Relaxed point defects in Na8Mg9Al6SiP16 (P1)

Each is one defect in a periodic cell, named by the atoms that it adds and removes. Nearby atoms may have rearranged, and its site needn't be the most stable one. Unless it was free, the lattice is the bulk crystal's, which may come from another functional.

Mg in place of one P atom (Al12Mg19Na16P31Si2, charge -1), relaxed in r2SCAN:
80
Lattice="-0.0129 8.2454 7.1145 0.0211 8.2706 -7.1305 -14.1429 -0.0075 0.0073" pbc="T T T"
P -9.975 7.108 -5.187
P -2.738 7.271 -5.184
P -13.607 9.29 -5.161
P -6.556 9.124 -5.075
Mg -11.183 9.224 -4.607
Al -0.492 7.283 -4.473
Al -11.193 5.199 -4.435
Al -7.691 7.141 -4.432
Mg -4.134 9.229 -4.388
Si -10.093 11.401 -2.776
Al -13.522 9.447 -2.714
Mg -13.44 13.412 -2.658
Mg -13.583 5.109 -2.581
Mg -6.41 5.076 -2.633
Mg -10.073 7.262 -2.56
Al -6.663 9.296 -2.55
Mg -6.497 13.371 -2.557
Mg -2.807 7.106 -2.499
Al -2.906 11.36 -2.48
P -7.746 2.983 -1.95
P -0.806 2.976 -2.026
P -3.922 4.861 -1.982
P -11.15 5.026 -1.969
P -7.673 7.191 -1.989
P -0.317 7.387 -2.031
P -11.222 9.531 -1.99
P -7.965 11.275 -1.972
P -11.023 13.303 -1.975
P -0.535 11.372 -1.926
P -4.043 13.442 -1.936
Mg -4.246 9.291 -1.452
Na -1.499 9.245 -0.06
Na -8.799 0.972 0.02
Na -5.266 3.044 0.045
Na -8.801 5.177 -0.025
Na -5.329 6.862 -0.029
Na -12.356 7.205 0.015
Na -8.856 9.275 -0.011
Na -12.346 11.451 -0.027
Na -5.456 11.632 0.036
Na -8.878 13.4 0.032
Na -1.689 13.516 -0.04
Na -12.352 15.489 -0.021
Na -5.273 15.517 0.023
Na -1.824 1.059 0.067
Na -12.412 3.09 0.059
Na -1.817 5.067 0.058
P -13.587 5.252 1.838
P -2.88 7.056 1.921
P -9.826 7.247 1.856
P -6.544 9.23 1.902
P -2.997 11.303 1.947
P -13.473 13.538 1.918
P -6.521 13.513 1.875
P -10.059 3.09 2.026
P -6.392 5.221 1.976
P -13.631 9.152 1.973
P -10.168 11.442 2.004
P -3.111 3.149 2.102
Mg -4.123 9.147 2.432
Mg -11.171 5.257 2.513
Mg -11.201 9.23 2.543
Mg -7.727 11.403 2.523
Mg -0.571 11.383 2.456
Mg -4.08 13.492 2.535
Mg -7.636 3.066 2.567
Mg -0.667 3.192 2.591
Al -0.599 7.145 2.617
Al -7.589 7.218 2.613
Al -4.102 5.176 2.751
Si -3.006 11.244 4.292
Al -13.617 9.301 4.407
Al -6.49 9.369 4.37
Mg -9.964 7.26 4.488
Mg -2.928 7.293 4.536
Al -10.072 11.284 4.45
P -0.484 7.308 5.095
P -7.519 7.369 5.085
P -4.169 9.437 5.092
P -11.327 9.367 5.189

Mg in place of one P atom (Al12Mg19Na16P31Si2, charge -3), loosely relaxed in r2SCAN:
80
Lattice="-0.0129 8.2454 7.1145 0.0211 8.2706 -7.1305 -14.1429 -0.0075 0.0073" pbc="T T T"
P -2.737 7.271 -5.264
P -9.986 7.108 -5.183
P -6.572 9.122 -5.183
P -13.614 9.288 -5.16
Mg -11.192 9.228 -4.599
Mg -4.058 5.286 -4.54
Al -7.677 7.169 -4.458
Al -0.534 7.278 -4.494
Al -11.201 5.207 -4.418
Mg -4.148 9.245 -4.269
Si -10.071 11.392 -2.761
Al -13.535 9.445 -2.715
Al -10.054 3.055 -2.632
Mg -13.592 5.129 -2.558
Mg -6.405 5.1 -2.614
Mg -10.05 7.274 -2.56
Al -6.509 9.273 -2.594
Mg -13.459 13.399 -2.644
Mg -2.889 7.233 -2.532
Al -2.97 11.236 -2.509
Mg -6.472 13.336 -2.535
P -0.777 2.984 -1.969
P -7.651 7.22 -2.013
P -0.361 7.398 -2.04
P -11.227 9.521 -1.982
P -7.934 11.228 -1.983
P -11.036 13.293 -1.956
P -4.026 13.401 -1.954
P -7.755 3.01 -1.901
P -3.937 4.928 -1.948
P -11.15 5.048 -1.948
P -0.562 11.358 -1.944
Mg -4.253 9.313 -1.262
Na -8.798 0.975 0.025
Na -5.261 3.014 0.047
Na -8.767 5.188 -0.005
Na -5.299 6.868 -0.026
Na -12.378 7.217 0.021
Na -8.746 9.232 -0.012
Na -1.548 9.268 -0.032
Na -12.367 11.437 -0.018
Na -8.844 13.399 0.018
Na -1.752 13.464 -0.038
Na -12.378 15.496 -0.005
Na -5.217 15.539 0.027
Na -1.912 1.099 0.072
Na -12.446 3.089 0.067
Na -1.847 5.094 0.059
Na -5.388 11.618 0.097
P -13.582 5.25 1.852
P -2.847 7.029 1.949
P -9.832 7.234 1.885
P -13.475 13.532 1.936
P -6.526 13.51 1.89
P -10.056 3.089 2.035
P -3.11 3.153 1.992
P -6.389 5.228 1.997
P -13.626 9.156 1.999
P -6.616 9.236 2.023
P -10.172 11.451 2.032
Mg -4.136 9.166 2.129
P -2.98 11.343 2.052
Mg -11.178 5.245 2.532
Mg -0.574 11.383 2.522
Mg -7.617 3.041 2.568
Mg -0.706 3.194 2.582
Al -0.6 7.14 2.647
Mg -11.192 9.232 2.562
Mg -7.732 11.413 2.578
Al -4.065 5.145 2.747
Al -7.594 7.206 2.682
Si -3.021 11.282 4.344
Al -13.618 9.306 4.442
Al -6.5 9.359 4.417
Mg -9.966 7.247 4.518
Mg -2.957 7.306 4.509
P -7.529 7.326 5.145
P -0.486 7.312 5.112
P -4.175 9.441 5.086
P -11.314 9.372 5.206

Mg in place of one P atom (Al12Mg19Na16P31Si2, charge +2, atomic moments summing to 0.3 μB), relaxed in r2SCAN:
80
Lattice="-0.0129 8.2454 7.1145 0.0211 8.2706 -7.1305 -14.1429 -0.0075 0.0073" pbc="T T T"
P -2.757 7.297 -5.189
P -9.921 7.12 -5.141
P -6.496 9.216 -5.101
P -13.65 9.307 -5.092
Mg -11.207 9.196 -4.562
Mg -4.006 9.444 -4.586
Al -11.155 5.216 -4.393
Al -7.614 7.166 -4.444
Al -0.507 7.268 -4.441
Al -6.526 9.32 -2.665
Al -13.577 9.439 -2.681
Si -10.059 11.321 -2.733
Mg -6.406 5.074 -2.604
Mg -2.906 7.299 -2.612
Mg -13.472 13.275 -2.642
Mg -13.56 5.137 -2.54
Mg -9.971 7.286 -2.52
Mg -6.529 13.382 -2.469
Al -3.05 11.413 -2.405
P -7.504 7.289 -1.979
P -0.435 7.409 -1.992
P -7.809 3.017 -1.932
P -0.833 2.968 -1.946
P -3.879 4.901 -1.879
P -11.125 5.077 -1.929
P -4.237 9.431 -1.913
P -11.246 9.498 -1.941
P -7.873 11.229 -1.911
P -0.738 11.3 -1.926
P -11.022 13.211 -1.946
P -4.094 13.399 -1.76
Mg -2.944 3.099 -0.129
Na -1.485 5.715 -0.051
Na -1.413 0.573 0.02
Na -5.915 3.05 0.047
Na -8.82 5.196 0.014
Na -12.323 7.212 0.038
Na -1.725 9.279 0.012
Na -12.316 11.409 0.038
Na -1.631 13.487 0.014
Na -12.263 15.415 0
Na -8.894 0.975 0.059
Na -12.404 3.083 0.118
Na -5.322 7.18 0.08
Na -8.866 9.275 0.063
Na -5.428 11.332 0.101
Na -8.881 13.384 0.08
Na -5.343 15.513 0.092
P -13.656 5.171 1.89
P -9.815 7.205 1.904
P -6.504 13.492 1.906
P -6.328 5.191 2.034
P -13.66 9.117 2.017
P -6.54 9.226 2.018
P -2.967 11.309 1.969
P -10.193 11.43 2.04
P -13.458 13.543 1.973
P -10.056 3.049 2.083
P -2.902 6.992 2.051
Mg -0.947 3.159 2.514
Mg -11.188 5.209 2.548
Mg -4.123 9.149 2.521
Mg -0.522 11.371 2.481
Mg -4.085 13.497 2.466
Mg -7.664 3.11 2.63
Mg -11.203 9.201 2.579
Mg -7.76 11.408 2.56
Al -0.59 7.104 2.692
Al -7.582 7.205 2.695
Al -4.083 5.082 2.894
Si -2.972 11.31 4.216
Al -13.607 9.247 4.447
Al -6.537 9.392 4.445
Mg -9.982 7.22 4.531
Al -10.129 11.289 4.479
Mg -2.926 7.27 4.65
P -0.446 7.216 5.127
P -7.53 7.367 5.157
P -11.345 9.353 5.232
P -4.143 9.548 5.199

Mg in place of one P atom (Al12Mg19Na16P31Si2, charge +4, atomic moments summing to 0.2 μB), loosely relaxed in r2SCAN:
80
Lattice="-0.0129 8.2454 7.1145 0.0211 8.2706 -7.1305 -14.1429 -0.0075 0.0073" pbc="T T T"
P -2.72 7.191 -5.259
P -9.933 7.096 -5.158
P -13.615 9.246 -5.159
P -6.51 9.076 -5.126
Al -7.652 7.073 -4.558
Mg -11.197 9.19 -4.644
Mg -7.638 11.192 -4.567
Al -0.491 7.227 -4.484
Mg -4.078 9.137 -4.529
Al -11.2 5.228 -4.379
Si -10.048 11.321 -2.851
Al -6.456 9.229 -2.687
Al -13.589 9.377 -2.732
Al -10.088 3.029 -2.571
Mg -6.344 4.979 -2.616
Mg -2.827 7.174 -2.644
Al -2.97 11.194 -2.6
Mg -13.462 13.294 -2.629
Mg -13.585 5.103 -2.543
Mg -9.984 7.274 -2.541
Mg -6.455 13.33 -2.381
P -11.233 9.497 -2.052
P -0.763 2.949 -1.951
P -7.473 7.195 -1.966
P -0.417 7.362 -2.012
P -7.817 11.187 -2.025
P -10.975 13.173 -1.968
P -7.739 2.961 -1.869
P -3.903 4.904 -1.933
P -11.133 5.071 -1.924
P -4.212 9.294 -1.877
P -0.684 11.249 -1.931
P -4.005 13.279 -1.929
Na -9.009 4.901 -0.07
Na -4.802 7.037 -0.106
Na -9.593 10.236 -0.081
Na -5.17 2.98 -0.021
Na -1.7 5.098 0.019
Na -12.467 7.174 -0.005
Na -1.674 9.218 0.011
Na -12.55 11.407 0.032
Na -1.609 13.422 0.021
Na -12.415 15.476 0.045
Na -8.882 0.985 0.08
Na -1.716 0.985 0.052
Na -12.49 3.072 0.054
Na -5.232 11.273 0.112
Na -8.874 13.427 0.115
Na -5.162 15.418 0.095
Mg -7.905 7.948 0.286
P -13.565 5.201 1.875
P -9.725 7.213 1.858
P -6.495 13.415 1.882
P -10.019 3.068 1.985
P -3.132 3.11 2.045
P -2.846 7.047 1.984
P -13.61 9.11 2
P -6.522 9.123 2.015
P -13.45 13.506 1.954
P -2.949 11.261 2.063
P -10.199 11.453 2.138
Mg -11.172 5.213 2.529
Mg -0.519 11.344 2.539
Mg -4.053 13.436 2.53
Mg -0.658 3.142 2.554
Mg -4.067 9.131 2.569
Mg -11.208 9.217 2.639
Mg -7.757 11.363 2.601
Al -0.518 7.102 2.681
Al -3.749 5.129 2.877
Al -7.666 7.296 2.975
Si -2.941 11.273 4.367
Al -13.616 9.252 4.45
Al -6.459 9.355 4.573
Mg -10.024 7.205 4.687
Mg -2.863 7.261 4.655
P -0.432 7.229 5.137
P -4.136 9.427 5.166
P -7.509 7.307 5.279
P -11.321 9.33 5.251

Al in place of one Na atom (Al13Mg18Na15P32Si2, charge +2), relaxed in r2SCAN:
80
Lattice="-0.0129 8.2454 7.1145 0.0211 8.2706 -7.1305 -14.1429 -0.0075 0.0073" pbc="T T T"
P -9.897 7.072 -5.159
P -2.703 7.253 -5.206
P -13.572 9.237 -5.177
P -6.561 9.168 -5.159
Mg -11.147 9.164 -4.619
Mg -4.126 9.215 -4.604
Al -11.156 5.199 -4.383
Al -7.61 7.141 -4.437
Al -0.467 7.253 -4.448
Si -10.077 11.331 -2.843
Al -6.546 9.34 -2.728
Al -13.513 9.401 -2.73
Mg -13.555 13.318 -2.673
Mg -2.825 7.298 -2.565
Al -2.976 11.357 -2.645
Mg -6.571 13.391 -2.595
Mg -13.575 5.143 -2.458
Mg -6.315 5.104 -2.484
Mg -9.956 7.267 -2.531
P -11.098 13.219 -2.111
P -7.494 7.309 -1.982
P -0.392 7.428 -1.994
P -4.231 9.441 -1.985
P -11.205 9.506 -1.997
P -7.895 11.268 -2.024
P -0.689 11.284 -1.989
P -4.085 13.338 -1.994
P -0.697 2.932 -1.913
P -7.718 3.017 -1.882
P -11.103 5.063 -1.926
P -3.61 4.924 -1.606
Na -8.853 0.943 -0.004
Na -1.71 0.938 0.005
Na -12.388 2.994 0.003
Na -5.396 3.017 0.021
Na -8.791 5.202 -0.032
Na -12.345 7.302 -0.047
Na -5.389 7.336 0.017
Na -8.858 9.331 0.022
Na -1.7 9.306 -0.026
Na -12.315 11.425 0.005
Na -8.878 13.374 0.033
Na -1.619 13.475 0.013
Na -12.296 15.432 -0.012
Na -5.341 15.44 0.026
Na -5.375 11.369 0.068
Al -2.139 5.054 0.566
P -13.904 5.218 1.577
P -2.919 7.025 1.816
P -9.882 7.225 1.814
P -3.129 3.251 1.913
P -6.442 5.283 1.899
P -10.089 3.061 1.983
P -13.634 9.153 1.958
P -6.575 9.257 1.979
P -10.136 11.449 2.035
P -13.438 13.531 1.978
P -6.404 13.492 2.002
P -2.933 11.309 2.152
Mg -11.262 5.214 2.374
Mg -7.666 3.115 2.468
Mg -0.677 3.06 2.53
Mg -11.182 9.239 2.536
Mg -4.162 9.193 2.513
Mg -3.986 13.494 2.542
Al -7.652 7.243 2.617
Al -0.616 7.193 2.594
Mg -7.708 11.447 2.608
Mg -0.488 11.39 2.555
Al -4.249 5.205 2.728
Mg -10.013 7.202 4.442
Al -13.561 9.27 4.407
Al -6.517 9.375 4.423
Si -2.868 11.247 4.449
Al -10.059 11.294 4.484
Mg -2.921 7.222 4.595
P -0.471 7.252 5.029
P -7.56 7.355 5.091
P -4.132 9.421 5.135
P -11.295 9.334 5.183

Al in place of one Na atom (Al13Mg18Na15P32Si2, charge +1, atomic moments summing to 0.4 μB), loosely relaxed in r2SCAN:
80
Lattice="-0.0129 8.2454 7.1145 0.0211 8.2706 -7.1305 -14.1429 -0.0075 0.0073" pbc="T T T"
P -9.922 7.083 -5.164
P -2.724 7.24 -5.215
P -13.586 9.242 -5.161
P -6.55 9.166 -5.159
Mg -11.162 9.178 -4.604
Mg -4.107 9.229 -4.602
Al -7.625 7.139 -4.467
Al -11.172 5.2 -4.389
Al -0.491 7.255 -4.447
Si -10.055 11.329 -2.806
Al -6.535 9.323 -2.725
Al -13.531 9.407 -2.715
Al -2.971 11.348 -2.664
Mg -13.497 13.329 -2.671
Mg -6.356 5.083 -2.564
Mg -2.855 7.262 -2.569
Mg -6.544 13.394 -2.585
Mg -13.6 5.14 -2.452
Mg -9.968 7.268 -2.539
P -7.508 7.296 -2.006
P -0.411 7.424 -1.989
P -4.228 9.427 -1.976
P -11.208 9.5 -1.981
P -7.869 11.255 -2.009
P -0.682 11.293 -1.97
P -11.037 13.215 -2.024
P -4.068 13.338 -2.003
P -7.743 3.011 -1.906
P -0.751 2.956 -1.922
P -11.117 5.065 -1.932
P -3.82 4.936 -1.788
Na -8.846 0.956 0.008
Na -1.735 0.961 0.013
Na -12.403 3.032 0.027
Na -5.374 3.06 0.003
Na -8.787 5.203 -0.027
Na -12.358 7.257 -0.009
Na -5.359 7.282 -0.012
Na -8.855 9.316 0.02
Na -1.718 9.288 -0.022
Na -12.336 11.418 0.014
Na -8.865 13.376 0.043
Na -1.646 13.473 0.007
Na -12.318 15.441 0.001
Na -5.313 15.453 0.02
Na -5.355 11.36 0.055
Al -2.014 5.052 0.423
P -13.715 5.223 1.748
P -2.879 7.023 1.828
P -9.86 7.231 1.844
P -3.102 3.243 1.924
P -6.425 5.281 1.912
P -6.461 13.489 1.911
P -10.069 3.06 2.017
P -13.639 9.155 1.971
P -6.56 9.25 1.967
P -10.159 11.442 2.033
P -13.454 13.531 1.984
P -2.95 11.311 2.099
Mg -7.645 3.113 2.487
Mg -0.656 3.101 2.541
Mg -11.215 5.221 2.456
Mg -4.137 9.174 2.494
Al -7.632 7.245 2.628
Al -0.578 7.168 2.62
Mg -11.197 9.229 2.553
Mg -7.725 11.43 2.574
Mg -0.516 11.387 2.551
Mg -4.048 13.484 2.562
Al -4.202 5.202 2.705
Al -13.593 9.283 4.421
Al -6.507 9.382 4.412
Si -2.934 11.283 4.402
Mg -9.996 7.214 4.477
Al -10.075 11.291 4.48
Mg -2.914 7.232 4.568
P -0.47 7.259 5.067
P -7.543 7.364 5.099
P -4.144 9.434 5.122
P -11.315 9.344 5.199

Si in place of one Na atom (Al12Mg18Na15P32Si3, charge +3), relaxed in r2SCAN:
80
Lattice="-0.0129 8.2454 7.1145 0.0211 8.2706 -7.1305 -14.1429 -0.0075 0.0073" pbc="T T T"
P -9.899 7.075 -5.169
P -2.692 7.259 -5.199
P -13.577 9.231 -5.192
P -6.558 9.19 -5.168
Mg -11.158 9.152 -4.626
Mg -4.128 9.2 -4.616
Al -7.621 7.172 -4.452
Al -11.153 5.201 -4.382
Al -0.448 7.242 -4.438
Si -10.077 11.31 -2.851
Al -13.507 9.391 -2.748
Al -6.542 9.358 -2.739
Si -2.783 2.999 -2.578
Mg -2.803 7.287 -2.555
Al -2.968 11.386 -2.621
Mg -13.539 13.3 -2.606
Mg -6.61 13.398 -2.575
Mg -6.404 5.125 -2.526
Mg -9.959 7.267 -2.538
Mg -13.571 5.133 -2.425
P -11.086 13.219 -2.131
P -7.494 7.333 -1.991
P -0.375 7.432 -2.001
P -11.207 9.504 -2.002
P -4.218 9.459 -2.014
P -7.904 11.268 -2.023
P -0.681 11.28 -2.006
P -4.111 13.342 -1.964
P -0.623 2.879 -1.908
P -7.712 3.022 -1.886
P -11.092 5.064 -1.927
P -3.442 4.931 -1.406
Na -12.343 7.306 -0.071
Na -1.681 9.302 -0.055
Na -8.859 0.945 -0.009
Na -1.666 0.904 -0.013
Na -12.396 2.976 -0.015
Na -5.423 3.033 0.021
Na -8.796 5.209 -0.05
Na -5.411 7.34 0.015
Na -8.861 9.334 0.014
Na -5.417 11.343 0.042
Na -12.304 11.411 0.011
Na -8.896 13.374 0.042
Na -1.571 13.464 0.043
Na -12.281 15.437 -0.008
Na -5.382 15.49 0.005
Si -2.226 5.063 0.697
P -14.1 5.201 1.391
P -2.947 6.984 1.797
P -9.875 7.242 1.801
P -3.15 3.298 1.905
P -6.465 5.291 1.908
P -13.637 9.124 1.934
P -10.096 3.04 1.968
P -6.564 9.26 1.979
P -10.138 11.449 2.027
P -13.43 13.522 1.981
P -6.428 13.502 1.995
P -2.919 11.339 2.243
Mg -11.139 5.213 2.409
Mg -4.015 13.512 2.389
Mg -0.681 3.043 2.521
Mg -7.677 3.124 2.469
Mg -11.183 9.242 2.525
Mg -4.167 9.231 2.535
Al -0.628 7.179 2.569
Al -7.65 7.255 2.623
Mg -7.716 11.434 2.597
Mg -0.457 11.374 2.573
Al -4.31 5.21 2.78
Mg -10.004 7.226 4.445
Al -13.537 9.239 4.382
Al -6.507 9.385 4.428
Al -10.062 11.296 4.476
Mg -2.92 7.205 4.64
P -0.462 7.224 4.991
P -7.56 7.373 5.092
P -11.285 9.328 5.172
P -4.111 9.414 5.151

Si in place of one Na atom (Al12Mg18Na15P32Si3, charge +2, atomic moments summing to 0.5 μB), loosely relaxed in r2SCAN:
80
Lattice="-0.0129 8.2454 7.1145 0.0211 8.2706 -7.1305 -14.1429 -0.0075 0.0073" pbc="T T T"
P -9.905 7.078 -5.163
P -2.709 7.245 -5.221
P -13.577 9.235 -5.167
P -6.55 9.178 -5.172
Mg -11.152 9.167 -4.61
Mg -4.112 9.216 -4.623
Al -7.614 7.146 -4.461
Al -11.162 5.201 -4.385
Al -0.475 7.25 -4.445
Si -10.07 11.326 -2.826
Al -6.541 9.341 -2.74
Al -13.517 9.393 -2.719
Mg -13.524 13.324 -2.653
Mg -2.836 7.276 -2.576
Al -2.964 11.37 -2.626
Mg -6.58 13.392 -2.584
Mg -13.587 5.14 -2.45
Mg -6.349 5.094 -2.539
Mg -9.958 7.267 -2.536
P -11.068 13.217 -2.067
P -7.494 7.311 -2.005
P -0.402 7.423 -1.989
P -4.221 9.448 -2.01
P -11.206 9.501 -1.987
P -7.887 11.26 -2.018
P -0.682 11.288 -1.975
P -4.089 13.343 -1.995
P -0.717 2.94 -1.918
P -7.728 3.011 -1.902
P -11.108 5.065 -1.927
P -3.741 4.929 -1.709
Na -1.702 0.941 0.002
Na -8.854 0.953 -0.005
Na -12.396 3.012 0.016
Na -5.406 3.049 0.001
Na -8.792 5.203 -0.039
Na -12.345 7.279 -0.027
Na -5.389 7.293 -0.009
Na -8.859 9.321 0.015
Na -1.693 9.293 -0.036
Na -12.322 11.418 0.014
Na -8.882 13.372 0.042
Na -1.616 13.465 0.023
Na -12.295 15.434 0.002
Na -5.344 15.457 0.015
Na -5.383 11.363 0.054
Si -2.091 5.054 0.598
P -13.822 5.22 1.69
P -2.879 6.977 1.803
P -9.873 7.23 1.827
P -3.099 3.296 1.889
P -6.445 5.282 1.905
P -6.436 13.491 1.944
P -10.085 3.058 1.998
P -13.635 9.157 1.963
P -6.564 9.247 1.962
P -10.148 11.446 2.032
P -13.443 13.53 1.981
P -2.939 11.309 2.127
Mg -11.223 5.217 2.423
Mg -7.664 3.114 2.476
Mg -11.186 9.236 2.546
Mg -4.153 9.186 2.495
Mg -4.023 13.49 2.528
Mg -0.652 3.064 2.556
Al -7.648 7.246 2.623
Al -0.578 7.195 2.63
Mg -7.718 11.434 2.584
Mg -0.498 11.39 2.556
Al -4.259 5.208 2.739
Al -13.572 9.284 4.416
Al -6.514 9.375 4.411
Si -2.892 11.264 4.43
Mg -10.008 7.212 4.461
Al -10.067 11.294 4.48
Mg -2.911 7.22 4.617
P -0.467 7.258 5.055
P -7.556 7.362 5.093
P -4.135 9.42 5.113
P -11.304 9.342 5.192

Al in place of one Mg atom (Al25Mg35Na32P64Si4, charge +1), relaxed in r2SCAN:
160
Lattice="-0.0341 -0.0251 14.2451 -0.0082 -16.516 0.016 14.13 8.2529 7.1073" pbc="T T T"
P 0.537 -11.288 1.895
P 0.502 -15.519 2.017
P 0.478 -7.37 1.994
P 3.956 -5.082 2.029
P 0.669 -2.976 1.954
P 4.091 -13.456 2.079
Mg 2.965 -11.29 2.554
Mg 2.921 -7.298 2.576
Mg 2.935 0.93 2.552
Al 2.945 -3.061 2.704
Si 4.083 -13.456 4.387
Al 0.513 -7.231 4.433
Al 7.632 -7.114 4.443
Al 7.589 1.032 4.433
Al 0.553 -15.375 4.459
Mg 0.641 -11.45 4.52
Mg 4.16 -9.284 4.519
Al 4.052 -5.22 4.48
Mg 7.728 -3.181 4.505
Mg 7.621 -11.39 4.586
Mg 0.543 -3.131 4.572
Mg 4.141 -0.99 4.586
P 6.613 -9.144 5.135
P 6.597 -0.985 5.127
P 3.116 -11.565 5.192
P 2.803 -7.151 5.219
P 9.976 -7.019 5.168
P 6.359 -5.243 5.216
P 10.199 -3.297 5.173
P 2.998 -3.2 5.171
P 9.877 1.112 5.219
P 2.907 1.232 5.171
P 6.279 2.977 5.153
P 10.085 5.057 5.166
Na 1.768 -9.315 7.115
Na 5.296 -7.284 7.115
Na 1.689 -5.164 7.142
Na 8.839 -5.121 7.144
Na 5.367 -3.045 7.081
Na 8.837 -1.033 7.142
Na 12.42 5.218 7.114
Na 1.75 -13.401 7.16
Na 5.247 -11.387 7.185
Na 8.809 -9.313 7.164
Na 12.332 -7.232 7.179
Na 12.321 -3.157 7.189
Na 1.741 -1.07 7.157
Na 5.277 1.013 7.159
Na 12.327 0.978 7.164
Na 8.771 3.086 7.191
P 7.548 -11.255 9.02
P 11.346 -9.288 9.02
P 0.535 -3.048 9.007
P 4.277 -1.073 9.018
P 0.47 -15.647 9.13
P 0.648 -11.256 9.096
P 4.087 -9.334 9.145
P 7.535 -7.364 9.125
P 7.702 -2.996 9.081
P 11.217 -1.177 9.081
P 7.549 0.99 9.12
P 3.926 -13.314 9.178
P 0.626 -7.296 9.167
P 4.003 -5.344 9.238
P 11.003 -5.089 9.165
P 11.13 3.061 9.173
Mg 13.564 3.116 9.628
Mg 9.981 -7.303 9.703
Mg 6.485 -5.161 9.652
Mg 13.44 -5.109 9.693
Mg 2.939 -3.077 9.673
Mg 9.979 0.922 9.665
Mg 2.913 0.95 9.686
Mg 6.371 3.157 9.692
Mg 10.006 5.233 9.656
Al 6.448 -9.347 9.816
Al 2.909 -7.364 9.781
Al 9.99 -3.078 9.832
Al 13.519 -1.137 9.771
Al 6.509 -1.026 9.785
Al 13.588 7.24 9.769
Al 2.891 -11.322 9.874
Si 11.126 3.058 11.482
Al 0.501 -15.504 11.568
Al 4.033 -13.489 11.627
Al 7.582 -7.227 11.568
Al 0.509 -7.135 11.622
Si 4.08 -5.2 11.55
Al 11.102 -5.224 11.61
Mg 0.624 -3.194 11.641
Mg 4.144 -1.036 11.649
Al 7.613 1.136 11.563
Mg 7.685 -11.453 11.65
Mg 0.513 -11.428 11.731
Mg 11.211 -9.293 11.653
Mg 7.599 -3.128 11.704
Mg 11.185 -0.999 11.704
Mg 4.139 -9.305 11.785
P 2.889 -7.072 12.233
P 13.642 -0.992 12.243
P 13.673 7.365 12.238
P 2.967 -11.472 12.325
P 6.578 -9.24 12.274
P 9.854 -7.156 12.349
P 6.252 -5.286 12.291
P 13.408 -5.254 12.34
P 3.099 -3.335 12.316
P 10.044 -3.204 12.298
P 6.593 -0.89 12.252
P 2.796 1.097 12.332
P 9.956 1.224 12.285
P 6.34 3.001 12.339
P 13.321 2.964 12.26
P 10.162 4.944 12.292
Na 12.403 -3.067 14.23
Na 1.687 -13.459 14.343
Na 5.343 -11.357 14.284
Na 1.707 -9.371 14.324
Na 8.833 -9.312 14.282
Na 12.344 -7.291 14.269
Na 5.296 -7.249 14.324
Na 8.776 -5.18 14.334
Na 1.716 -5.132 14.298
Na 5.259 -3.127 14.318
Na 8.795 -1.062 14.281
Na 1.746 -1.029 14.282
Na 5.271 0.967 14.281
Na 12.336 1.013 14.266
Na 8.822 3.113 14.27
Na 12.313 5.097 14.291
P 4.268 -9.309 16.134
P 7.601 -3.038 16.126
P 11.393 -1.015 16.142
P 7.72 -11.263 16.211
P 11.22 -9.448 16.212
P 7.554 -7.284 16.25
P 4.146 -1.187 16.21
P 7.536 0.867 16.24
P 11.128 -5.211 16.302
P 11.027 3.142 16.282
Mg 9.977 -7.35 16.793
Mg 13.551 -5.174 16.764
Mg 6.364 -5.115 16.812
Mg 10.029 -3.031 16.784
Mg 9.967 0.942 16.819
Mg 6.494 3.093 16.767
Mg 13.461 3.139 16.818
Al 6.503 -9.297 16.908
Al 6.444 -1.146 16.903
Al 13.606 -1.055 16.923
Al 10.004 5.168 16.945
Al 13.518 7.113 16.889
Si 11.12 -5.214 18.61
Al 11.089 3.007 18.726
Mg 11.173 -9.27 18.837
Mg 11.201 -1.034 18.777
P 13.306 -5.316 19.398
P 13.663 -0.914 19.385
P 13.638 7.251 19.361
P 13.405 2.988 19.462
